Relaxed crystal structures

Y2CoSe2F4 (P63/mmc), relaxed in r2SCAN+rVV10:
{"group": "P6_3/mmc", "cell": {"a": 3.961, "c": 20.832}, "sites": [["Y", "4f", "1/3", "2/3", 0.0979], ["Co", "2b", 0, 1, 0.25], ["Se", "2a", 0, 0, 0], ["Se", "2c", "2/3", "1/3", 0.75], ["F", "4e", 0, 0, 0.1457], ["F", "4f", "1/3", "2/3", 0.6051]]}

Y2CoSe2F4 (P2/m), relaxed in r2SCAN+rVV10:
{"group": "P2/m", "cell": {"a": 6.857, "b": 3.918, "c": 10.928, "beta": 103.51}, "sites": [["Y", "2m", 0.1139, 0, 0.3475], ["Y", "2n", 0.3906, 0.5, 0.6609], ["Co", "2m", 0.3418, 0, 0.0715], ["Se", "2m", 0.2976, 0, 0.848], ["Se", "2n", 0.2054, 0.5, 0.1489], ["F", "2m", 0.1848, 0, 0.5594], ["F", "2m", 0.4494, 0, 0.3608], ["F", "2n", 0.0499, 0.5, 0.6444], ["F", "2n", 0.3103, 0.5, 0.4473]]}

Y2SeF4 (R-3m), relaxed in r2SCAN+rVV10:
{"group": "R-3m", "cell": {"a": 3.935, "c": 22.163}, "sites": [["Y", "6c", 0, 0, 0.2419], ["Se", "3a", 0, 0, 0], ["F", "6c", 0, 0, 0.1399], ["F", "6c", 0, 0, 0.4317]]}

Y2CoSe2F4 (Cm), relaxed in r2SCAN+rVV10:
{"group": "Cm", "cell": {"a": 6.803, "b": 3.929, "c": 84.508, "beta": 90.14}, "sites": [["Y", "2a", 0, 0, 0], ["Y", "2a", 0.0034, 0, 0.127], ["Y", "2a", 0.0077, 0, 0.2625], ["Y", "2a", 0.0115, 0, 0.3895], ["Y", "2a", 0.016, 0, 0.5251], ["Y", "2a", 0.02, 0, 0.652], ["Y", "2a", 0.3342, 0, 0.0395], ["Y", "2a", 0.3384, 0, 0.175], ["Y", "2a", 0.342, 0, 0.302], ["Y", "2a", 0.3466, 0, 0.4375], ["Y", "2a", 0.3504, 0, 0.5645], ["Y", "2a", 0.6691, 0, 0.0875], ["Y", "2a", 0.6727, 0, 0.2145], ["Y", "2a", 0.6771, 0, 0.35], ["Y", "2a", 0.681, 0, 0.477], ["Y", "2a", 0.6855, 0, 0.6126], ["Co", "2a", 0.0152, 0, 0.927], ["Co", "2a", 0.0377, 0, 0.8151], ["Co", "2a", 0.0421, 0, 0.7401], ["Co", "2a", 0.3569, 0, 0.8898], ["Co", "2a", 0.3749, 0, 0.7777], ["Co", "2a", 0.6684, 0, 0.9639], ["Co", "2a", 0.6971, 0, 0.8524], ["Co", "2a", 0.7022, 0, 0.7027], ["Se", "2a", 0.0016, 0, 0.0632], ["Se", "2a", 0.0095, 0, 0.3257], ["Se", "2a", 0.018, 0, 0.5883], ["Se", "2a", 0.0231, 0, 0.8989], ["Se", "2a", 0.0341, 0, 0.712], ["Se", "2a", 0.0425, 0, 0.7869], ["Se", "2a", 0.334, 0, 0.9749], ["Se", "2a", 0.3402, 0, 0.2382], ["Se", "2a", 0.3485, 0, 0.5008], ["Se", "2a", 0.3632, 0, 0.8616], ["Se", "2a", 0.376, 0, 0.7494], ["Se", "2a", 0.6709, 0, 0.1507], ["Se", "2a", 0.679, 0, 0.4132], ["Se", "2a", 0.6821, 0, 0.9361], ["Se", "2a", 0.6913, 0, 0.6755], ["Se", "2a", 0.7037, 0, 0.8242], ["F", "2a", 0.0006, 0, 0.0265], ["F", "2a", 0.0027, 0, 0.1], ["F", "2a", 0.005, 0, 0.1765], ["F", "2a", 0.006, 0, 0.2124], ["F", "2a", 0.0084, 0, 0.289], ["F", "2a", 0.0107, 0, 0.3625], ["F", "2a", 0.0132, 0, 0.439], ["F", "2a", 0.0143, 0, 0.4749], ["F", "2a", 0.0168, 0, 0.5516], ["F", "2a", 0.0191, 0, 0.625], ["F", "2a", 0.3336, 0, 0.0125], ["F", "2a", 0.3358, 0, 0.089], ["F", "2a", 0.3367, 0, 0.1248], ["F", "2a", 0.339, 0, 0.2015], ["F", "2a", 0.3413, 0, 0.275], ["F", "2a", 0.3438, 0, 0.3515], ["F", "2a", 0.3448, 0, 0.3874], ["F", "2a", 0.3473, 0, 0.4641], ["F", "2a", 0.3497, 0, 0.5375], ["F", "2a", 0.3522, 0, 0.614], ["F", "2a", 0.3536, 0, 0.6498], ["F", "2a", 0.6666, 0, 0.0017], ["F", "2a", 0.6675, 0, 0.0373], ["F", "2a", 0.6698, 0, 0.114], ["F", "2a", 0.672, 0, 0.1875], ["F", "2a", 0.6744, 0, 0.264], ["F", "2a", 0.6753, 0, 0.2999], ["F", "2a", 0.6778, 0, 0.3765], ["F", "2a", 0.6802, 0, 0.45], ["F", "2a", 0.6827, 0, 0.5265], ["F", "2a", 0.6838, 0, 0.5624], ["F", "2a", 0.6864, 0, 0.6392]]}

Y2CoSe2F4 (P-3m1), relaxed in r2SCAN+rVV10:
{"group": "P-3m1", "cell": {"a": 3.899, "c": 10.258}, "sites": [["Co", "1a", 0, 0, 0], ["Se", "2d", "1/3", "2/3", 0.1342], ["Y", "2d", "2/3", "1/3", 0.3367], ["F", "2c", 0, 0, 0.3506], ["F", "2d", "1/3", "2/3", 0.4419]]}

Y2CoSe2F4 (R3m), relaxed in r2SCAN+rVV10:
{"group": "R3m", "cell": {"a": 3.939, "c": 32.05}, "sites": [["Se", "3a", 0, 0, 0], ["Y", "3a", "1/3", "2/3", 0.057], ["F", "3a", "2/3", "1/3", 0.0676], ["F", "3a", 0, 0, 0.0946], ["F", "3a", "1/3", "2/3", 0.1328], ["F", "3a", "2/3", "1/3", 0.1629], ["Y", "3a", 0, 0, 0.1616], ["Se", "3a", "1/3", "2/3", 0.233], ["Co", "3a", "2/3", "1/3", 0.2616]]}

Y2CoSe2F4 (Pm), relaxed in r2SCAN+rVV10:
{"group": "Pm", "cell": {"a": 6.815, "b": 3.925, "c": 42.418, "beta": 93.02}, "sites": [["Se", "1a", 0, 0, 0], ["Se", "1b", 0.4989, 0.5, -0.0002], ["Y", "1a", 0.6803, 0, 0.0474], ["Y", "1b", 0.1833, 0.5, 0.0509], ["F", "1a", 0.351, 0, 0.0529], ["F", "1b", 0.8503, 0.5, 0.0509], ["F", "1a", 0.0255, 0, 0.0752], ["F", "1b", 0.5252, 0.5, 0.0735], ["F", "1a", 0.6987, 0, 0.1018], ["F", "1b", 0.204, 0.5, 0.1036], ["F", "1a", 0.3758, 0, 0.1246], ["F", "1b", 0.8758, 0.5, 0.1239], ["Y", "1a", 0.0432, 0, 0.1285], ["Y", "1b", 0.5448, 0.5, 0.1273], ["Se", "1a", 0.726, 0, 0.1756], ["Se", "1b", 0.2257, 0.5, 0.1761], ["Y", "1a", 0.4078, 0, 0.2238], ["Y", "1b", 0.9081, 0.5, 0.2237], ["F", "1a", 0.0759, 0, 0.2275], ["F", "1b", 0.5762, 0.5, 0.2272], ["F", "1a", 0.7497, 0, 0.2491], ["F", "1b", 0.2508, 0.5, 0.2492], ["F", "1a", 0.4262, 0, 0.2772], ["F", "1b", 0.9261, 0.5, 0.2771], ["F", "1a", 0.1003, 0, 0.2989], ["F", "1b", 0.6004, 0.5, 0.2989], ["Y", "1a", 0.7684, 0, 0.3025], ["Y", "1b", 0.2685, 0.5, 0.3025], ["Se", "1a", 0.4506, 0, 0.3504], ["Se", "1b", 0.9505, 0.5, 0.3504], ["Y", "1a", 0.1327, 0, 0.3983], ["Y", "1b", 0.6327, 0.5, 0.3983], ["F", "1a", 0.8008, 0, 0.4019], ["F", "1b", 0.3008, 0.5, 0.4019], ["F", "1a", 0.475, 0, 0.4237], ["F", "1b", 0.975, 0.5, 0.4236], ["F", "1a", 0.1508, 0, 0.4516], ["F", "1b", 0.6512, 0.5, 0.4517], ["F", "1a", 0.8251, 0, 0.4735], ["F", "1b", 0.3253, 0.5, 0.4734], ["Y", "1a", 0.4933, 0, 0.4771], ["Y", "1b", 0.9933, 0.5, 0.477], ["Se", "1a", 0.1752, 0, 0.5248], ["Se", "1b", 0.6757, 0.5, 0.525], ["Y", "1a", 0.8572, 0, 0.5732], ["Y", "1b", 0.3578, 0.5, 0.5725], ["F", "1a", 0.5256, 0, 0.5765], ["F", "1b", 0.0257, 0.5, 0.5763], ["F", "1a", 0.1984, 0, 0.5978], ["F", "1b", 0.7014, 0.5, 0.5985], ["F", "1a", 0.8786, 0, 0.6269], ["F", "1b", 0.3734, 0.5, 0.6256], ["F", "1a", 0.5498, 0, 0.6471], ["F", "1b", 0.0512, 0.5, 0.6483], ["Y", "1a", 0.2183, 0, 0.6508], ["Y", "1b", 0.7186, 0.5, 0.6523], ["Se", "1a", 0.901, 0, 0.7002], ["Se", "1b", 0.3983, 0.5, 0.6999], ["Co", "1a", 0.573, 0, 0.7184], ["Co", "1a", 0.9503, 0, 0.7568], ["Se", "1a", 0.6204, 0, 0.7743], ["Se", "1b", 0.1156, 0.5, 0.7762], ["Co", "1b", 0.46, 0.5, 0.7916], ["Co", "1b", 0.1128, 0.5, 0.8327], ["Se", "1a", 0.957, 0, 0.8515], ["Se", "1b", 0.457, 0.5, 0.848], ["Co", "1a", 0.6237, 0, 0.8671], ["Co", "1a", 0.9981, 0, 0.9078], ["Se", "1a", 0.665, 0, 0.9237], ["Se", "1b", 0.1737, 0.5, 0.9241], ["Co", "1b", 0.5126, 0.5, 0.9433], ["Co", "1b", 0.1585, 0.5, 0.9795]]}

Y2CoSe2F4 (P3m1), relaxed in r2SCAN+rVV10:
{"group": "P3m1", "cell": {"a": 3.927, "c": 84.663}, "sites": [["Se", "1a", 0, 0, 0.0006], ["Y", "1c", "2/3", "1/3", 0.024], ["F", "1b", "1/3", "2/3", 0.0262], ["F", "1a", 0, 0, 0.0368], ["F", "1c", "2/3", "1/3", 0.051], ["F", "1b", "1/3", "2/3", 0.0619], ["Y", "1a", 0, 0, 0.0634], ["Se", "1c", "2/3", "1/3", 0.0877], ["Y", "1b", "1/3", "2/3", 0.1113], ["F", "1a", 0, 0, 0.1135], ["F", "1c", "2/3", "1/3", 0.1243], ["F", "1b", "1/3", "2/3", 0.1383], ["F", "1a", 0, 0, 0.1493], ["Y", "1c", "2/3", "1/3", 0.1507], ["Se", "1b", "1/3", "2/3", 0.175], ["Y", "1a", 0, 0, 0.1987], ["F", "1c", "2/3", "1/3", 0.2008], ["F", "1b", "1/3", "2/3", 0.2117], ["F", "1a", 0, 0, 0.2257], ["F", "1c", "2/3", "1/3", 0.2367], ["Y", "1b", "1/3", "2/3", 0.2381], ["Se", "1a", 0, 0, 0.2624], ["Y", "1c", "2/3", "1/3", 0.2861], ["F", "1b", "1/3", "2/3", 0.2882], ["F", "1a", 0, 0, 0.299], ["F", "1c", "2/3", "1/3", 0.3131], ["F", "1b", "1/3", "2/3", 0.324], ["Y", "1a", 0, 0, 0.3255], ["Se", "1c", "2/3", "1/3", 0.3498], ["Y", "1b", "1/3", "2/3", 0.3734], ["F", "1a", 0, 0, 0.3756], ["F", "1c", "2/3", "1/3", 0.3864], ["F", "1b", "1/3", "2/3", 0.4004], ["F", "1a", 0, 0, 0.4114], ["Y", "1c", "2/3", "1/3", 0.4129], ["Se", "1b", "1/3", "2/3", 0.4371], ["Y", "1a", 0, 0, 0.4608], ["F", "1c", "2/3", "1/3", 0.463], ["F", "1b", "1/3", "2/3", 0.4738], ["F", "1a", 0, 0, 0.4878], ["F", "1c", "2/3", "1/3", 0.4988], ["Y", "1b", "1/3", "2/3", 0.5002], ["Se", "1a", 0, 0, 0.5245], ["Y", "1c", "2/3", "1/3", 0.5482], ["F", "1b", "1/3", "2/3", 0.5503], ["F", "1a", 0, 0, 0.5611], ["F", "1c", "2/3", "1/3", 0.5752], ["F", "1b", "1/3", "2/3", 0.5861], ["Y", "1a", 0, 0, 0.5876], ["Se", "1c", "2/3", "1/3", 0.6119], ["Y", "1b", "1/3", "2/3", 0.6355], ["F", "1a", 0, 0, 0.6377], ["F", "1c", "2/3", "1/3", 0.6485], ["F", "1b", "1/3", "2/3", 0.6625], ["F", "1a", 0, 0, 0.6733], ["Y", "1c", "2/3", "1/3", 0.675], ["Se", "1b", "1/3", "2/3", 0.7], ["Co", "1a", 0, 0, 0.711], ["Se", "1a", 0, 0, 0.7391], ["Co", "1b", "1/3", "2/3", 0.7484], ["Se", "1b", "1/3", "2/3", 0.7766], ["Co", "1a", 0, 0, 0.7859], ["Se", "1a", 0, 0, 0.8142], ["Co", "1b", "1/3", "2/3", 0.8236], ["Se", "1b", "1/3", "2/3", 0.8518], ["Co", "1a", 0, 0, 0.8612], ["Se", "1a", 0, 0, 0.8895], ["Co", "1b", "1/3", "2/3", 0.8988], ["Se", "1b", "1/3", "2/3", 0.9269], ["Co", "1c", "2/3", "1/3", 0.9361], ["Se", "1c", "2/3", "1/3", 0.9641], ["Co", "1a", 0, 0, 0.9735]]}

Y2CoSe2F4 (Cm), relaxed in r2SCAN+rVV10:
{"group": "Cm", "cell": {"a": 6.806, "b": 3.927, "c": 42.3, "beta": 90.14}, "sites": [["Y", "2a", 0, 0, 0], ["Y", "2a", 0.0042, 0, 0.2539], ["Y", "2a", 0.0084, 0, 0.5249], ["Y", "2a", 0.3347, 0, 0.0789], ["Y", "2a", 0.3389, 0, 0.3499], ["Y", "2a", 0.3432, 0, 0.6037], ["Y", "2a", 0.6693, 0, 0.1749], ["Y", "2a", 0.6738, 0, 0.4289], ["Co", "2a", 0.0135, 0, 0.8537], ["Co", "2a", 0.0254, 0, 0.7043], ["Co", "2a", 0.3523, 0, 0.7795], ["Co", "2a", 0.6689, 0, 0.9272], ["Se", "2a", 0.002, 0, 0.1257], ["Se", "2a", 0.0137, 0, 0.6499], ["Se", "2a", 0.0202, 0, 0.7979], ["Se", "2a", 0.3343, 0, 0.9492], ["Se", "2a", 0.3411, 0, 0.4757], ["Se", "2a", 0.3568, 0, 0.7233], ["Se", "2a", 0.6715, 0, 0.3007], ["Se", "2a", 0.6799, 0, 0.8717], ["F", "2a", 0.0008, 0, 0.0524], ["F", "2a", 0.0032, 0, 0.1993], ["F", "2a", 0.0057, 0, 0.3521], ["F", "2a", 0.007, 0, 0.4239], ["F", "2a", 0.0095, 0, 0.5776], ["F", "2a", 0.3338, 0, 0.0244], ["F", "2a", 0.3361, 0, 0.1772], ["F", "2a", 0.3374, 0, 0.2489], ["F", "2a", 0.3399, 0, 0.4024], ["F", "2a", 0.3422, 0, 0.5491], ["F", "2a", 0.6667, 0, 0.0027], ["F", "2a", 0.6679, 0, 0.074], ["F", "2a", 0.6703, 0, 0.2274], ["F", "2a", 0.6728, 0, 0.3743], ["F", "2a", 0.6751, 0, 0.5271], ["F", "2a", 0.6768, 0, 0.5986]]}

Y2CoSe2F4 (P-1), relaxed in r2SCAN+rVV10:
{"group": "P-1", "cell": {"a": 4.079, "b": 6.796, "c": 42.47, "alpha": 92.26, "beta": 92.62, "gamma": 90.29}, "sites": [["Y", "2i", 0.0102, 0.3366, 0.3796], ["Y", "2i", 0.0923, 0.3763, 0.54], ["Y", "2i", 0.1286, 0.3953, 0.6998], ["Y", "2i", 0.1402, 0.4087, 0.7929], ["Y", "2i", 0.3608, 0.089, 0.2065], ["Y", "2i", 0.3737, 0.8373, 0.3796], ["Y", "2i", 0.4404, 0.1046, 0.3001], ["Y", "2i", 0.4448, 0.8769, 0.54], ["Co", "2i", 0.2163, 0.3556, 0.9298], ["Co", "2i", 0.2165, 0.8597, 0.9299], ["Co", "2i", 0.279, 0.3906, 0.0609], ["Co", "2i", 0.2789, 0.8893, 0.0601], ["Se", "2i", 0.1211, 0.7343, 0.7479], ["Se", "2i", 0.1572, 0.0803, 0.8274], ["Se", "2i", 0.2344, 0.6169, 0.9681], ["Se", "2i", 0.2353, 0.1176, 0.9687], ["Se", "2i", 0.296, 0.147, 0.0989], ["Se", "2i", 0.2987, 0.6519, 0.099], ["Se", "2i", 0.3432, 0.4224, 0.1737], ["Se", "2i", 0.3852, 0.767, 0.2523], ["F", "2i", 0.0039, 0.6323, 0.3516], ["F", "2i", 0.0551, 0.0536, 0.6967], ["F", "2i", 0.0575, 0.6396, 0.4096], ["F", "2i", 0.057, 0.9764, 0.4601], ["F", "2i", 0.102, 0.6647, 0.5106], ["F", "2i", 0.127, 0.0147, 0.6209], ["F", "2i", 0.1344, 0.6783, 0.5698], ["F", "2i", 0.145, 0.7025, 0.6727], ["F", "2i", 0.3542, 0.1327, 0.3516], ["F", "2i", 0.3555, 0.1393, 0.4096], ["F", "2i", 0.3692, 0.4464, 0.3033], ["F", "2i", 0.4058, 0.4767, 0.4601], ["F", "2i", 0.4076, 0.1646, 0.5106], ["F", "2i", 0.4314, 0.178, 0.5698], ["F", "2i", 0.4805, 0.7974, 0.3273], ["F", "2i", 0.4892, 0.5147, 0.6208]]}
